Relaxed structures: Im-3m Na(110) on Fm-3m Cu(100)

5 cells of Na(110) on 10 of Cu(100), with [1-1-3] along [010]; the film is strained by +3.2% and −0.2% in the plane and −1.5% along its normal. The learned potential PET-MAD placed the film on the substrate, for up to three pairs of terminations. DFT then relaxed up to 6 Å on each side of the interface, with the rest of the substrate held and the rest of the film rigid, and the same atoms of each slab alone.

The interface (Cu70Na20), relaxed in r2SCAN+rVV10:
90
Lattice="-5.0479 5.0479 0 -7.5718 -5.0479 0 0 0 35.84" pbc="T T F"
Cu -7.572 -2.525 7.042
Cu -5.048 -2.525 7.042
Cu -10.096 -0.001 7.042
Cu -7.572 -0.001 7.042
Cu -5.048 -0.001 7.042
Cu -2.524 -0.001 7.042
Cu -7.572 2.523 7.042
Cu -5.048 2.523 7.042
Cu -2.524 2.523 7.042
Cu -5.048 5.047 7.042
Cu -6.311 -3.787 8.76
Cu -8.834 -1.263 8.76
Cu -6.31 -1.263 8.76
Cu -3.787 -1.263 8.76
Cu -8.834 1.261 8.76
Cu -6.311 1.261 8.76
Cu -3.787 1.261 8.76
Cu -1.263 1.261 8.76
Cu -6.31 3.785 8.76
Cu -3.787 3.785 8.76
Cu -7.571 -5.047 10.538
Cu -10.095 -2.523 10.538
Cu -7.571 -2.523 10.538
Cu -5.047 -2.523 10.538
Cu -10.095 0.001 10.538
Cu -7.571 0.001 10.538
Cu -5.047 0.001 10.538
Cu -2.523 0.001 10.538
Cu -7.571 2.525 10.538
Cu -5.047 2.525 10.538
Cu -6.31 -3.786 12.291
Cu -8.834 -1.262 12.291
Cu -6.31 -1.262 12.291
Cu -3.786 -1.262 12.291
Cu -8.834 1.262 12.291
Cu -6.31 1.262 12.291
Cu -3.786 1.262 12.291
Cu -1.262 1.262 12.291
Cu -6.31 3.786 12.291
Cu -3.786 3.786 12.291
Cu -7.567 -2.528 14.061
Cu -5.044 -2.528 14.064
Cu -10.1 0.007 14.062
Cu -7.571 0.004 14.063
Cu -5.048 -0.004 14.063
Cu -2.52 -0.007 14.062
Cu -0.001 0 14.063
Cu -7.577 2.528 14.064
Cu -5.053 2.529 14.06
Cu -2.523 2.524 14.062
Cu -8.834 -1.25 15.81
Cu -6.3 -1.283 15.824
Cu -11.372 -1.245 15.829
Cu -1.25 1.245 15.83
Cu -6.319 1.284 15.823
Cu -3.784 1.254 15.81
Cu -6.306 -3.787 15.864
Cu -3.777 -1.27 15.852
Cu -8.845 1.268 15.852
Cu -6.318 3.786 15.865
Cu -10.092 -2.521 17.474
Cu -7.549 -0.015 17.52
Cu -5.064 0.018 17.514
Cu -7.6 -2.504 17.586
Cu -5.049 -2.524 17.631
Cu -10.089 -0.019 17.631
Cu -2.54 0.021 17.635
Cu -0.005 -0.004 17.601
Cu -7.578 2.52 17.623
Cu -5.019 2.507 17.591
Na -6.59 -3.656 20.011
Na -6.166 3.624 20.006
Na -4.572 -0.681 20.073
Na -8.236 0.66 20.057
Na -2.63 2.488 20.114
Na -7.435 -1.545 22.97
Na -10.965 -0.528 23.045
Na -1.879 0.467 23.046
Na -5.415 1.49 22.98
Na -3.901 -2.553 23.082
Na -6.688 -3.567 25.955
Na -4.669 -0.538 25.955
Na -8.203 0.472 25.955
Na -2.65 2.491 25.955
Na -6.183 3.501 25.955
Na -3.912 -2.553 28.865
Na -7.445 -1.543 28.865
Na -10.979 -0.534 28.865
Na -1.892 0.476 28.865
Na -5.426 1.485 28.865

The strained slab of Im-3m Na(110) alone (Na20), relaxed in r2SCAN+rVV10:
20
Lattice="-5.0479 5.0479 0 -7.5718 -5.0479 0 0 0 22.4" pbc="T T F"
Na -6.683 -3.575 6.859
Na -4.662 -0.551 6.876
Na -8.205 0.459 6.869
Na -2.641 2.483 6.864
Na -6.178 3.486 6.865
Na -3.907 -2.562 9.725
Na -7.44 -1.552 9.718
Na -10.977 -0.538 9.718
Na -1.891 0.47 9.72
Na -5.42 1.479 9.726
Na -6.693 -3.567 12.63
Na -4.673 -0.538 12.63
Na -8.207 0.472 12.63
Na -2.654 2.491 12.63
Na -6.188 3.5 12.63
Na -3.916 -2.553 15.54
Na -7.45 -1.544 15.54
Na -10.983 -0.534 15.54
Na -1.897 0.476 15.54
Na -5.43 1.485 15.54
